Relaxed point defects in NaTl4In5Se10 (I4/mcm)

Each is one defect in a periodic cell, named by the atoms that it adds and removes. Nearby atoms may have rearranged, and its site needn't be the most stable one. Unless it was free, the lattice is the bulk crystal's, which may come from another functional.

Se in place of one In atom (In19Na4Se41Tl16, charge +1), relaxed in r2SCAN+rVV10:
80
Lattice="-7.9919 -7.9919 0 7.9919 -7.9919 0 -3.9959 -3.9959 17.1394" pbc="T T T"
Se -1.355 -13.356 0.039
Se 1.398 -10.595 0.005
Se 5.392 -9.383 0.01
Se 2.609 -6.603 0.013
Se -1.395 -5.394 -0.002
Se 1.396 -2.606 0.001
Tl -4.042 -12.008 1.712
Se 0.017 -11.985 1.727
Tl -7.993 -8.051 1.711
In -3.996 -8.002 1.704
Tl 0.001 -7.958 1.706
In 3.996 -8 1.741
Tl -3.947 -4.012 1.715
In 0.004 -4.007 1.722
Se 1.352 -13.37 3.414
Se -1.364 -10.621 3.414
Se -5.388 -9.387 3.434
Se 2.595 -9.398 3.449
Se -2.603 -6.608 3.43
Se 1.396 -5.4 3.446
Se -1.392 -2.607 3.441
Se -2.596 -14.591 3.451
Tl -4.029 -12.011 5.154
In -0.004 -11.99 5.219
Tl -8.019 -8.031 5.165
In -3.997 -7.992 5.165
Tl 0.027 -7.968 5.155
In 3.993 -7.996 5.166
Tl -3.953 -3.972 5.158
In 0.003 -4 5.174
Se -1.414 -13.4 6.9
Se -6.579 -10.579 6.883
Se 1.412 -10.581 6.895
Se -2.582 -9.411 6.865
Se 5.405 -9.41 6.883
Se -5.41 -6.572 6.863
Se 2.585 -6.582 6.883
Se -1.41 -5.409 6.884
Na -4.005 -11.978 8.582
In 0.002 -11.99 8.59
Na -7.982 -8.001 8.588
In -3.996 -7.991 8.553
Na -0.009 -7.98 8.579
In 3.996 -7.993 8.565
Na -3.985 -4.006 8.585
In 0.001 -3.997 8.57
Se -2.584 -14.571 10.24
Se -6.578 -13.4 10.246
Se -9.399 -10.575 10.247
Se -5.405 -9.398 10.237
Se 2.587 -9.409 10.24
Se -2.591 -6.577 10.235
Se 1.41 -13.398 10.265
Se -1.41 -10.575 10.259
In -3.994 -15.987 11.952
Tl -0.001 -15.982 11.986
In -7.988 -11.987 11.962
Tl -3.993 -11.982 11.982
In -0.002 -11.986 11.984
Tl 3.989 -11.986 11.988
In -3.997 -7.989 11.958
Tl -0.004 -7.996 11.975
Se -2.598 -17.379 13.693
Se -5.39 -14.591 13.69
Se -1.402 -13.388 13.717
Se -6.594 -10.592 13.693
Se 1.396 -10.584 13.718
Se -2.6 -9.381 13.693
Se -5.391 -6.595 13.694
Se -1.389 -5.395 13.693
In -3.985 -15.972 15.38
In -7.985 -11.99 15.412
Tl -4.02 -11.959 15.396
In 0.001 -11.99 15.421
Tl -7.967 -8.008 15.406
In -3.999 -7.991 15.409
Tl -0.029 -7.964 15.399
Tl -3.964 -4.027 15.396
Se -6.589 -13.39 17.131
Se -9.387 -10.597 17.131

Na in place of one Se atom (In20Na5Se39Tl16, charge +1), relaxed in r2SCAN+rVV10:
80
Lattice="-7.9919 -7.9919 0 7.9919 -7.9919 0 -3.9959 -3.9959 17.1394" pbc="T T T"
Se -2.576 -9.363 0.002
Se -1.37 -5.38 0.02
Se 1.374 -10.62 0.066
Se 5.372 -9.371 0.147
Se 2.62 -6.637 0.143
Tl -0.128 -7.865 1.635
Tl -3.843 -4.12 1.617
Tl -0.032 -15.979 1.704
In -0.102 -12.115 1.674
Tl -3.987 -12.035 1.709
In -4.044 -8.037 1.715
In 0.048 -3.964 1.722
In 3.953 -8.045 1.974
Se -2.446 -14.432 3.437
Se 1.45 -13.295 3.438
Se -1.272 -10.563 3.445
Na 1.822 -10.182 3.441
Se -2.619 -6.625 3.436
Se 1.415 -5.376 3.446
Se -1.368 -2.594 3.443
Se -5.409 -9.412 3.453
In 3.973 -8.03 4.922
Tl -0.015 -15.974 5.134
Tl -3.963 -12.017 5.139
In -0.093 -12.116 5.215
In -4.025 -8.029 5.177
Tl -0.116 -7.849 5.22
Tl -3.826 -4.11 5.202
In 0.069 -3.941 5.171
Se 5.38 -9.395 6.737
Se 2.604 -6.623 6.733
Se 1.407 -10.6 6.801
Se -6.541 -10.546 6.905
Se -2.55 -9.37 6.892
Se -5.363 -6.546 6.886
Se -1.378 -5.381 6.857
Se -1.425 -13.431 6.994
In 4.006 -7.99 8.453
In -7.965 -11.961 8.565
Na -3.976 -11.979 8.572
In 0.037 -11.955 8.588
Na 3.952 -11.928 8.644
Na -7.969 -7.971 8.577
In -3.959 -7.956 8.579
Na 0.047 -8.022 8.667
Se -2.589 -14.573 10.167
Se -6.575 -13.399 10.224
Se -9.396 -10.564 10.223
Se -5.388 -9.381 10.236
Se 2.607 -9.385 10.176
Se 1.434 -13.361 10.276
Se -1.371 -10.554 10.27
Se -2.565 -6.558 10.274
In -3.984 -15.968 11.908
Tl 0 -15.976 11.96
In -7.983 -11.976 11.951
Tl -3.991 -11.976 11.959
In 0.02 -11.965 12.014
Tl 3.996 -11.971 12.017
In -3.99 -7.981 11.974
Tl 0.006 -7.985 12.028
Se -2.585 -17.35 13.661
Se -5.363 -14.569 13.662
Se -6.573 -10.57 13.663
Se -2.592 -9.379 13.705
Se -5.388 -6.587 13.706
Se -1.368 -5.373 13.697
Se -1.368 -13.36 13.754
Se 1.398 -10.591 13.764
In -3.977 -15.963 15.383
Tl -0.02 -15.93 15.367
In -7.948 -11.956 15.4
Tl -3.933 -12.013 15.369
In -3.978 -7.969 15.412
Tl -0.006 -7.976 15.43
Tl -3.968 -3.997 15.412
In 0.022 -11.981 15.523
Se -5.418 -17.413 17.037
Se -9.36 -10.574 17.133
Se -2.579 -6.575 17.133

Na in place of one Se atom (In20Na5Se39Tl16, charge -1), relaxed in r2SCAN+rVV10:
80
Lattice="-7.9919 -7.9919 0 7.9919 -7.9919 0 -3.9959 -3.9959 17.1394" pbc="T T T"
Se 1.369 -10.623 0.02
Se -2.571 -9.358 0.021
Se -5.367 -6.572 0.009
Se 1.418 -2.575 -0.002
In -0.099 -12.105 1.646
Tl -0.062 -7.895 1.645
Tl -3.874 -4.076 1.621
Tl -3.96 -12.31 1.744
In -4.086 -8.074 1.728
In 0.043 -3.963 1.714
Tl -0.319 -15.951 1.753
In 3.57 -8.407 1.765
Se -2.768 -14.749 3.422
Se 1.397 -13.331 3.427
Se -1.307 -10.603 3.434
Se -5.455 -9.441 3.448
Se -2.636 -6.643 3.425
Se 1.379 -5.405 3.443
Se -1.417 -2.633 3.435
Na 1.78 -10.243 3.485
Tl -0.308 -15.971 5.125
Tl -3.969 -12.268 5.127
In 3.579 -8.359 5.101
In -4.066 -8.06 5.148
In -0.116 -12.133 5.215
Tl -3.849 -4.051 5.25
In 0.057 -3.939 5.168
Tl -0.031 -7.869 5.251
Se 1.378 -10.617 6.816
Se -2.563 -9.385 6.85
Se -6.562 -10.525 6.885
Se -5.371 -6.541 6.854
Se -1.365 -5.373 6.874
Se -1.444 -13.445 7
Se 5.474 -9.437 6.984
Se 2.55 -6.479 7.019
In -3.936 -15.924 8.513
Na -4.099 -11.997 8.525
Na -8.008 -8.078 8.518
In -3.925 -7.924 8.527
In 0.027 -11.961 8.59
In -7.957 -11.937 8.576
Na 4.077 -11.795 8.692
Na 0.2 -7.892 8.693
Se -2.546 -14.53 10.244
Se -5.362 -9.352 10.186
Se 2.623 -9.364 10.207
Se -2.536 -6.528 10.229
Se 1.455 -13.355 10.26
Se -6.561 -13.34 10.272
Se -9.357 -10.546 10.277
Se -1.37 -10.526 10.252
In -3.967 -15.953 11.925
In -3.962 -7.957 11.922
Tl 0.025 -15.943 11.952
Tl -3.97 -11.956 11.961
In -7.958 -11.945 12
In 0.041 -11.936 11.966
Tl 4.019 -11.937 12.071
Tl 0.031 -7.96 12.059
Se -2.561 -17.342 13.642
Se -5.357 -14.551 13.646
Se -1.339 -13.33 13.699
Se -6.541 -10.534 13.695
Se 1.448 -10.534 13.661
Se -2.577 -9.343 13.656
Se -5.345 -6.576 13.661
Se -1.348 -5.339 13.736
In -3.968 -15.96 15.353
Tl 0.053 -15.849 15.367
In -7.912 -11.916 15.433
Tl -3.855 -11.947 15.373
In 0.081 -11.91 15.431
In -3.955 -7.959 15.397
Tl -0.012 -7.931 15.476
Tl -3.94 -4.038 15.482
Se -5.419 -17.412 17.013
Se 1.469 -13.385 17.033
Se -1.406 -10.515 17.015
Se -5.353 -9.369 17.133

Tl in place of one Se atom (In20Na4Se39Tl17, charge +1), relaxed in r2SCAN+rVV10:
80
Lattice="-7.9919 -7.9919 0 7.9919 -7.9919 0 -3.9959 -3.9959 17.1394" pbc="T T T"
Se -1.389 -5.39 0.028
Se 1.338 -10.656 0.086
Se 5.349 -9.37 0.167
Se 2.618 -6.627 0.154
Tl -0.133 -7.883 1.632
Tl -3.882 -4.153 1.634
In -0.163 -12.164 1.697
Tl -4.011 -11.988 1.7
Tl -7.997 -8.008 1.695
In -4.035 -8.038 1.712
In 0.032 -3.969 1.723
In 4.075 -7.896 1.988
Se -2.305 -14.291 3.438
Se 1.399 -13.4 3.436
Se -1.373 -10.591 3.44
Tl 1.902 -10.137 3.418
Se -2.608 -6.629 3.434
Se 1.407 -5.378 3.447
Se -1.381 -2.594 3.443
Se -5.406 -9.405 3.454
In 4.057 -7.915 4.896
Tl -3.986 -11.986 5.147
Tl -7.994 -7.999 5.15
In -0.154 -12.163 5.185
In -4.016 -8.024 5.179
Tl -0.108 -7.873 5.217
Tl -3.864 -4.126 5.197
In 0.055 -3.942 5.17
Se 5.363 -9.385 6.72
Se 2.607 -6.603 6.727
Se 1.375 -10.633 6.764
Se -6.556 -10.551 6.913
Se -2.549 -9.368 6.895
Se -5.362 -6.543 6.881
Se -1.389 -5.388 6.854
Se -1.448 -13.446 7.015
In 3.994 -7.99 8.443
Na -0.016 -15.993 8.565
In -7.976 -11.973 8.567
Na -4.003 -12.002 8.559
In 0.024 -11.967 8.585
Na 3.985 -11.94 8.649
In -3.967 -7.959 8.58
Na 0.04 -8.008 8.666
Se -2.596 -14.578 10.164
Se -6.583 -13.406 10.227
Se -9.406 -10.567 10.221
Se -5.396 -9.382 10.234
Se 2.595 -9.388 10.168
Se 1.433 -13.361 10.274
Se -1.374 -10.553 10.268
Se -2.575 -6.56 10.277
In -3.99 -15.97 11.902
Tl -3.989 -11.977 11.95
Tl -0.008 -15.97 11.955
In -7.99 -11.977 11.951
In 0.015 -11.968 12.011
Tl 3.988 -11.965 12.018
In -4.002 -7.983 11.974
Tl 0.006 -7.984 12.028
Se -2.596 -17.355 13.658
Se -5.368 -14.568 13.656
Se -6.581 -10.574 13.665
Se -2.61 -9.39 13.703
Se -5.406 -6.594 13.707
Se -1.381 -5.372 13.692
Se -1.379 -13.361 13.755
Se 1.387 -10.6 13.768
In -4.003 -15.981 15.38
Tl -0.042 -15.93 15.367
In -7.961 -11.962 15.397
Tl -3.943 -12.028 15.369
In -4.003 -7.989 15.411
Tl -0.034 -7.995 15.416
Tl -3.996 -4.019 15.416
In 0.006 -11.987 15.533
Se -5.449 -17.431 17.013
Se -6.579 -13.366 17.133
Se -9.364 -10.578 17.136
Se -2.598 -6.589 17.122

Tl in place of one Se atom (In20Na4Se39Tl17, charge +3), relaxed in r2SCAN+rVV10:
80
Lattice="-7.9919 -7.9919 0 7.9919 -7.9919 0 -3.9959 -3.9959 17.1394" pbc="T T T"
Se -2.631 -9.463 -0.001
Se 2.527 -6.742 -0.001
Se 1.314 -2.692 0.002
Tl -4.255 -11.935 1.745
Tl -7.923 -8.235 1.73
In -4.023 -8.038 1.705
In -0.094 -4.097 1.737
Tl -0.167 -7.974 1.822
In 4.089 -7.9 1.756
Tl -3.956 -4.201 1.83
In -0.688 -12.661 2.188
Se -2.523 -14.512 3.437
Se 2.666 -9.338 3.415
Se -2.603 -6.609 3.396
Se 1.366 -5.434 3.429
Se -1.422 -2.629 3.427
Se 1.408 -13.365 3.468
Se -1.385 -10.57 3.479
Se -5.39 -9.39 3.469
Tl -3.919 -11.911 5.171
In 0.138 -11.85 5.24
In -3.972 -7.979 5.191
In 4.018 -7.984 5.205
Tl -7.897 -7.915 5.165
In 0.042 -3.959 5.17
Tl 0.079 -7.919 5.255
Tl -3.912 -3.926 5.251
Se -1.335 -13.328 6.852
Se -6.55 -10.551 6.885
Se -2.556 -9.38 6.899
Se 5.465 -9.365 6.872
Se -5.376 -6.554 6.889
Se 2.639 -6.528 6.869
Se -1.384 -5.388 6.87
Se 1.505 -10.492 6.97
Na -4.001 -11.951 8.5
Na -7.941 -8.007 8.494
In -3.959 -15.955 8.555
In -7.97 -11.964 8.555
In 0.034 -11.954 8.579
In -3.976 -7.973 8.577
Na -0.004 -7.938 8.635
Na -3.946 -4.025 8.637
Se -2.499 -14.479 10.161
Se -6.558 -13.372 10.24
Se -9.37 -10.541 10.239
Se -2.565 -6.545 10.243
Se 1.458 -13.349 10.274
Se -1.368 -10.52 10.258
Se -5.392 -9.371 10.268
Se 2.654 -9.325 10.284
Tl 0.067 -15.895 11.884
In -3.867 -15.834 11.892
In -7.975 -11.965 11.942
In 0.008 -11.96 11.934
Tl -3.938 -11.895 11.88
Tl 4.079 -11.891 11.966
In -3.961 -7.943 11.963
Tl 0.058 -7.902 11.965
Se -2.592 -17.351 13.661
Se -5.386 -14.554 13.655
Se -1.34 -13.313 13.732
Se -6.596 -10.605 13.737
Se 1.478 -10.505 13.693
Se -2.632 -9.417 13.702
Se -5.419 -6.612 13.709
Se -1.397 -5.388 13.665
In -4.685 -16.644 14.945
Tl -4.168 -11.957 15.321
Tl -7.936 -8.199 15.294
In -8.013 -12.034 15.43
In 0.108 -11.88 15.383
In -4.089 -8.08 15.396
Tl -0.251 -7.924 15.402
Tl -3.919 -4.234 15.401
Se -5.567 -17.567 17.133
Tl -1.984 -14.038 17.094
Se 1.252 -13.458 17.137
Se -9.443 -10.644 17.134
Se -5.473 -9.472 17.132

Tl in place of one Se atom (In20Na4Se39Tl17, charge -1), relaxed in r2SCAN+rVV10:
80
Lattice="-7.9919 -7.9919 0 7.9919 -7.9919 0 -3.9959 -3.9959 17.1394" pbc="T T T"
Se -2.565 -9.365 0.012
Se -5.368 -6.584 0.016
Se -1.368 -5.383 0.013
Tl -0.033 -7.921 1.638
Tl -3.933 -4.139 1.648
Tl -0.221 -15.946 1.743
Tl -3.932 -12.167 1.734
In -0.036 -12.072 1.707
In -4.052 -8.065 1.726
In 0.037 -3.96 1.719
In 3.74 -8.146 1.762
Se -2.612 -14.593 3.431
Se 1.33 -13.516 3.434
Se -1.409 -10.639 3.436
Tl 2.101 -10.007 3.43
Se -2.602 -6.642 3.425
Se 1.393 -5.39 3.445
Se -1.415 -2.618 3.436
Se -5.421 -9.433 3.451
Tl -0.202 -15.958 5.145
Tl -3.931 -12.143 5.127
In 3.748 -8.142 5.106
In -0.033 -12.071 5.171
In -4.026 -8.048 5.152
Tl 0.009 -7.894 5.239
Tl -3.902 -4.088 5.233
In 0.056 -3.931 5.165
Se -5.362 -6.545 6.847
Se -1.421 -13.419 6.946
Se 1.393 -10.623 6.88
Se -6.563 -10.529 6.901
Se -2.537 -9.37 6.866
Se -1.369 -5.383 6.856
Se 5.447 -9.417 6.967
Se 2.564 -6.464 7.01
Na -0.086 -16.054 8.523
In -3.971 -15.945 8.529
Na -4.055 -12.035 8.516
In -3.945 -7.941 8.535
In -7.966 -11.957 8.569
In 0.007 -11.986 8.592
Na 4.037 -11.824 8.681
Na 0.148 -7.939 8.69
Se -2.564 -14.548 10.245
Se -5.381 -9.362 10.191
Se 2.597 -9.377 10.222
Se -2.557 -6.538 10.232
Se -6.586 -13.363 10.273
Se 1.424 -13.39 10.268
Se -9.382 -10.566 10.26
Se -1.394 -10.55 10.255
In -3.979 -15.966 11.935
Tl -3.998 -11.97 11.949
In -3.983 -7.965 11.928
Tl 0.004 -15.97 11.958
In -7.988 -11.963 11.994
In 0.015 -11.962 11.965
Tl 4 -11.951 12.068
Tl 0.017 -7.972 12.056
Se -2.581 -17.363 13.649
Se -5.371 -14.563 13.65
Se -1.375 -13.352 13.695
Se -6.566 -10.558 13.692
Se 1.426 -10.559 13.658
Se -2.601 -9.362 13.655
Se -5.366 -6.59 13.675
Se -1.375 -5.356 13.731
In -3.993 -15.984 15.366
Tl 0.028 -15.863 15.373
Tl -3.889 -11.971 15.363
In -7.938 -11.943 15.428
In 0.042 -11.932 15.418
In -3.974 -7.983 15.402
Tl -0.014 -7.972 15.449
Tl -4.004 -4.05 15.49
Se 1.432 -13.373 17.049
Se -1.409 -10.484 16.998
Se -5.411 -17.391 17.064
Se -2.621 -14.637 17.129
Se -2.587 -6.58 17.124

Tl in place of one Se atom (In20Na4Se39Tl17, charge -3), relaxed in r2SCAN+rVV10:
80
Lattice="-7.9919 -7.9919 0 7.9919 -7.9919 0 -3.9959 -3.9959 17.1394" pbc="T T T"
Se -1.418 -13.387 0.006
Tl 1.873 -10.097 0.006
Se 5.52 -9.306 -0.002
Se -5.366 -6.587 0.001
Se -1.394 -5.375 0
In 0.226 -11.841 1.647
Tl -0.062 -15.857 1.699
Tl -3.823 -12.049 1.7
Tl 3.865 -12.002 1.73
In -4.04 -8.039 1.739
Tl -0.034 -8.045 1.683
In 4.022 -7.966 1.703
In 0.023 -3.988 1.719
Se 2.607 -9.352 3.435
Se -1.368 -2.582 3.435
Se -2.595 -14.609 3.49
Se -1.453 -10.641 3.544
Se -5.418 -9.425 3.483
Se -2.613 -6.665 3.469
Se 1.404 -5.38 3.457
Se 1.369 -13.529 3.569
Tl -0.065 -8.055 5.044
Tl -4.022 -4.1 5.008
Tl -3.978 -11.965 5.123
In -0.031 -12.057 5.16
Tl -7.97 -8.011 5.159
In -4.022 -8.02 5.194
In 3.978 -8.012 5.198
In 0.016 -3.973 5.157
Se -1.422 -5.404 6.842
Se -1.429 -13.441 6.933
Se -6.573 -10.578 6.912
Se 1.398 -10.613 6.859
Se -2.605 -9.421 6.93
Se 5.385 -9.431 6.914
Se -5.399 -6.594 6.935
Se 2.573 -6.593 6.922
Na 3.985 -11.962 8.502
Na 0.024 -8.016 8.544
In -0.01 -4.029 8.538
Na -0.033 -15.972 8.63
Na -3.982 -12.034 8.612
In 0.007 -12.004 8.555
In -4.011 -8.016 8.597
In 3.995 -8.002 8.584
Se -6.59 -13.422 10.205
Se 1.413 -13.416 10.225
Se -9.404 -10.606 10.202
Se -1.409 -10.597 10.222
Se 2.573 -9.438 10.216
Se -2.574 -6.584 10.225
Se -2.597 -14.601 10.269
Se -5.406 -9.407 10.293
In -8.01 -12.027 11.942
In 0.005 -12.005 11.941
In -4.02 -16.036 11.981
In -3.975 -7.969 11.979
Tl 0.011 -7.984 12.014
Tl -3.957 -3.984 11.989
Tl -4.063 -12.024 12.102
Tl -8.026 -8.088 12.122
Se -2.615 -17.484 13.589
Se -5.473 -14.621 13.569
Se -1.357 -13.36 13.697
Se -6.619 -10.637 13.656
Se 1.4 -10.595 13.651
Se -2.587 -9.361 13.691
Se -5.366 -6.568 13.688
Se -1.418 -5.42 13.666
Tl -0.079 -15.989 15.437
Tl -4.013 -12.106 15.398
In -8.023 -12.015 15.395
In 0.038 -11.957 15.433
Tl 3.955 -11.862 15.448
In -3.991 -7.976 15.417
Tl 0.131 -8.031 15.438
In -3.805 -15.804 15.498
Se -6.603 -13.376 17.134
Se -1.304 -10.463 17.135
Se -2.582 -6.593 17.133

Tl in place of one Se atom (In20Na4Se39Tl17, charge +2, atomic moments summing to 0.5 μB), relaxed in r2SCAN+rVV10:
80
Lattice="-7.9919 -7.9919 0 7.9919 -7.9919 0 -3.9959 -3.9959 17.1394" pbc="T T T"
Se -2.585 -9.372 -0.001
Se -1.394 -5.397 0.024
Se 1.354 -10.637 0.067
Se 5.365 -9.393 0.085
Se 2.596 -6.622 0.077
Tl -0.141 -7.885 1.616
Tl -3.863 -4.149 1.604
In -0.119 -12.129 1.67
Tl -4.053 -11.935 1.681
Tl -7.943 -8.049 1.673
In -4.022 -8.018 1.709
In 0.019 -3.985 1.728
In 4.139 -7.843 1.782
Se -2.433 -14.413 3.439
Se 1.399 -13.364 3.436
Se -1.332 -10.603 3.444
Se -5.398 -9.395 3.448
Se -2.598 -6.617 3.434
Se 1.416 -5.384 3.444
Se -1.391 -2.591 3.441
Tl 1.954 -10.097 3.451
In 4.153 -7.829 5.118
In -0.117 -12.138 5.215
Tl -4.024 -11.914 5.155
Tl -7.923 -8.043 5.155
In -4.004 -8.011 5.177
Tl -0.127 -7.863 5.229
Tl -3.841 -4.144 5.212
In 0.044 -3.957 5.161
Se 1.388 -10.625 6.791
Se 5.377 -9.412 6.798
Se 2.585 -6.6 6.806
Se -1.393 -5.395 6.848
Se -6.563 -10.559 6.898
Se -2.555 -9.378 6.885
Se -5.371 -6.552 6.875
Se -1.455 -13.459 6.982
In 3.979 -8.011 8.526
Na 0.009 -15.97 8.592
In -7.985 -11.976 8.569
Na -3.983 -11.987 8.589
In 0.006 -11.981 8.582
In -3.971 -7.966 8.579
Na 3.923 -11.964 8.687
Na 0.024 -8.051 8.707
Se -2.601 -14.577 10.196
Se -6.586 -13.403 10.227
Se -9.41 -10.567 10.219
Se -1.389 -10.555 10.249
Se -5.398 -9.386 10.234
Se 2.58 -9.4 10.224
Se 1.426 -13.372 10.257
Se -2.578 -6.56 10.266
In -3.995 -15.968 11.939
Tl -4.004 -11.959 11.946
Tl -7.985 -7.984 11.946
In -7.993 -11.974 11.951
In 0.01 -11.965 11.986
Tl 3.996 -11.978 12.015
In -4 -7.981 11.971
Tl -0.014 -7.968 12.026
Se -2.599 -17.365 13.68
Se -5.387 -14.57 13.68
Se -1.396 -13.376 13.707
Se -6.583 -10.572 13.668
Se 1.388 -10.595 13.741
Se -2.607 -9.385 13.704
Se -5.408 -6.591 13.703
Se -1.384 -5.373 13.693
Tl -0.061 -15.958 15.329
Tl -3.968 -12.039 15.336
In -4.014 -15.989 15.389
In -7.962 -11.964 15.394
In -4.009 -7.988 15.405
Tl -0.021 -7.98 15.398
Tl -3.979 -4.001 15.388
In -0.007 -12.002 15.453
Se -5.45 -17.436 17.052
Se -9.369 -10.578 17.137
Se -2.605 -6.595 17.133

Tl in place of one Se atom (In20Na4Se39Tl17, charge -2, atomic moments summing to 0.4 μB), relaxed in r2SCAN+rVV10:
80
Lattice="-7.9919 -7.9919 0 7.9919 -7.9919 0 -3.9959 -3.9959 17.1394" pbc="T T T"
Se -2.601 -9.396 0.001
Se -5.392 -6.606 -0.001
Tl -3.938 -12.156 1.745
In -0.032 -12.05 1.724
In -4.05 -8.055 1.721
Tl 0.064 -7.988 1.665
Tl -3.957 -4.063 1.728
In 0.034 -3.981 1.707
Tl -0.219 -15.952 1.757
In 3.749 -8.147 1.763
Se -2.599 -14.608 3.427
Se 1.313 -13.531 3.433
Se -1.494 -10.678 3.432
Tl 2.123 -9.941 3.426
Se -5.431 -9.439 3.437
Se -2.621 -6.649 3.431
Se 1.374 -5.425 3.435
Se -1.407 -2.637 3.436
Tl -3.948 -12.16 5.125
In -0.027 -12.042 5.146
In 3.79 -8.185 5.097
Tl -0.169 -15.965 5.152
In -4.038 -8.055 5.151
Tl 0.017 -7.969 5.185
Tl -3.934 -4.011 5.224
In 0.037 -3.981 5.17
Se -1.41 -13.407 6.926
Se -6.573 -10.554 6.889
Se 1.39 -10.613 6.878
Se -2.597 -9.423 6.875
Se -5.409 -6.592 6.856
Se -1.38 -5.391 6.896
Se 5.485 -9.413 7.004
Se 2.581 -6.475 6.99
In -3.955 -15.924 8.525
Na -4.076 -12.026 8.517
Na -8.06 -8.07 8.532
In -3.971 -7.962 8.534
In -7.977 -11.956 8.572
In 0.003 -11.981 8.582
Na 4.071 -11.798 8.635
Na 0.156 -7.901 8.621
Se -1.394 -10.543 10.248
Se -5.394 -9.373 10.214
Se 2.605 -9.362 10.21
Se -2.567 -6.545 10.211
Se -2.558 -14.535 10.253
Se -6.576 -13.354 10.276
Se 1.424 -13.379 10.26
Se -9.37 -10.547 10.273
In -3.975 -15.96 11.933
In -3.979 -7.961 11.921
Tl 0.015 -15.95 12.011
In -7.978 -11.952 11.992
Tl -3.988 -11.96 11.997
In 0.011 -11.958 11.959
Tl 0.024 -7.967 12.045
Tl 4.003 -11.948 12.056
Se -2.581 -17.359 13.648
Se 1.433 -10.553 13.641
Se -2.593 -9.36 13.636
Se -5.368 -14.56 13.65
Se -1.369 -13.345 13.692
Se -6.571 -10.568 13.712
Se -5.36 -6.582 13.66
Se -1.386 -5.363 13.7
In -3.989 -15.976 15.369
In -7.965 -11.967 15.426
In 0.05 -11.923 15.407
In -3.964 -7.978 15.39
Tl 0.06 -15.888 15.462
Tl -3.915 -11.927 15.451
Tl -0.009 -7.957 15.45
Tl -3.991 -4.038 15.5
Se 1.444 -13.36 17.031
Se -1.389 -10.465 16.983
Se -5.404 -17.377 17.071
Se -2.614 -14.64 17.132
Se -5.371 -9.358 17.114
Se -2.583 -6.582 17.118

Tl in place of one In atom (In19Na4Se40Tl17, charge -2), relaxed in r2SCAN+rVV10:
80
Lattice="-7.9919 -7.9919 0 7.9919 -7.9919 0 -3.9959 -3.9959 17.1394" pbc="T T T"
Tl -3.97 -11.94 1.714
In -3.987 -7.999 1.696
Tl -0.052 -8.014 1.71
In 3.996 -7.991 1.701
Tl -7.925 -7.942 1.726
Tl -4.041 -4.062 1.728
In -0.001 -3.999 1.728
In -0.006 -11.973 1.759
Se -1.587 -10.389 3.043
Se 1.534 -13.518 3.138
Se -2.604 -14.593 3.438
Se -5.392 -9.395 3.428
Se 2.608 -9.384 3.436
Se -2.595 -6.588 3.426
Se 1.397 -5.399 3.446
Se -1.396 -2.599 3.444
In -3.98 -8.003 5.138
Tl -0.012 -15.819 5.167
Tl -3.801 -12.012 5.158
Tl -0.083 -11.952 5.176
Tl 3.809 -11.972 5.174
Tl 0.036 -8.18 5.16
In 4.002 -7.998 5.183
In -0.001 -4 5.152
Se -6.57 -10.579 6.856
Se -2.575 -9.415 6.875
Se 5.406 -9.411 6.894
Se -5.39 -6.594 6.867
Se 2.595 -6.59 6.898
Se -1.406 -5.423 6.861
Se 1.602 -10.436 7.242
Se -1.562 -13.609 7.278
In 0.017 -12.004 8.526
In 0.008 -4.002 8.52
In -3.983 -15.989 8.606
Na -0.07 -15.922 8.583
Na -3.907 -12.091 8.576
Na 3.932 -11.91 8.585
Na 0.106 -8.08 8.579
In -3.985 -7.998 8.551
Se -6.577 -13.399 10.214
Se -9.4 -10.574 10.196
Se -5.393 -9.401 10.23
Se -2.586 -6.585 10.229
Se -2.607 -14.599 10.346
Se 1.43 -13.409 10.282
Se -1.402 -10.573 10.261
Se 2.625 -9.371 10.354
In -7.998 -11.984 11.911
In 0.003 -11.988 11.946
In -3.993 -7.987 11.95
Tl -0.008 -15.969 12.003
Tl -3.985 -11.986 12.002
Tl 3.977 -11.968 12.006
Tl 0.011 -8.007 12.006
In -3.986 -15.974 12.067
Se -6.595 -10.577 13.613
Se -1.411 -5.396 13.612
Se -1.394 -13.384 13.678
Se 1.392 -10.594 13.684
Se -2.604 -9.38 13.679
Se -5.388 -6.597 13.678
Se -2.585 -17.394 13.774
Se -5.406 -14.575 13.771
In -7.999 -11.982 15.32
Tl -0.011 -15.976 15.45
Tl -3.999 -11.999 15.444
In 0.002 -11.995 15.4
In -3.997 -7.987 15.402
Tl 0.014 -7.988 15.45
In -3.995 -15.982 15.466
Tl 3.995 -11.975 15.453
Se -6.628 -13.351 17.042
Se -5.402 -17.392 17.137
Se -2.582 -14.57 17.133
Se 1.395 -13.375 17.118
Se -9.362 -10.618 17.063
Se -1.388 -10.601 17.109
Se -5.387 -9.378 17.117
Se -2.606 -6.603 17.122
